Relaxed structures: P42/mnm MoO2(001) on Fm-3m HfN(100)

2 cells of MoO2(001) on 5 of HfN(100), with [1-10] along [01-3]; the film is strained by +2.8% and +2.8% in the plane and −1.5% along its normal. The learned potential PET-MAD placed the film on the substrate, for up to three pairs of terminations. DFT then relaxed up to 6 Å on each side of the interface, with the rest of the substrate held and the rest of the film rigid, and the same atoms of each slab alone.

The strained slab of P42/mnm MoO2(001) alone (18 Mo and 36 O atoms), relaxed in r2SCAN+rVV10:
54
Lattice="3.192 6.3839 0 -6.3839 3.192 0 0 0 24" pbc="T T F"
O -0.853 3.209 6.676
O -3.931 4.747 6.675
O 0.856 6.342 6.675
O -2.45 7.995 6.675
Mo 0.799 2.381 6.871
Mo -0.797 7.169 6.871
O 0.093 0.97 7.994
O -3.283 2.196 7.994
O 1.505 3.793 7.995
Mo -2.393 3.977 8.028
Mo 2.395 5.574 8.028
O -1.503 5.758 7.994
O -0.993 3.279 9.297
O -3.793 4.676 9.297
O 0.995 6.272 9.297
O -2.589 8.066 9.297
Mo 0.8 2.381 9.381
Mo -0.796 7.169 9.382
Mo -2.392 3.977 10.529
Mo 2.396 5.573 10.529
O 0.095 0.977 10.641
O -3.285 2.189 10.642
O 1.503 3.785 10.642
O -1.501 5.765 10.642
Mo 0.801 2.381 11.965
O -0.992 3.281 11.966
O -3.796 4.674 11.965
O 0.992 6.27 11.965
Mo -0.795 7.169 11.965
O -2.588 8.069 11.966
O 0.104 0.992 13.354
O -3.292 2.17 13.354
O 1.496 3.766 13.354
O -1.492 5.78 13.354
Mo -2.393 3.975 13.523
Mo 2.395 5.572 13.523
Mo 0.8 2.378 14.704
O -0.987 3.273 14.728
O -3.802 4.675 14.727
O 0.986 6.271 14.727
Mo -0.796 7.166 14.704
O -2.583 8.061 14.728
O 0.089 0.962 16.017
O -3.279 2.2 16.016
O 1.509 3.796 16.016
Mo -2.39 3.976 16.026
Mo 2.398 5.572 16.026
O -1.507 5.75 16.017
Mo 0.798 2.38 17.125
Mo -0.798 7.168 17.125
O -0.86 3.215 17.356
O -3.93 4.747 17.358
O 0.858 6.343 17.358
O -2.456 8.003 17.356
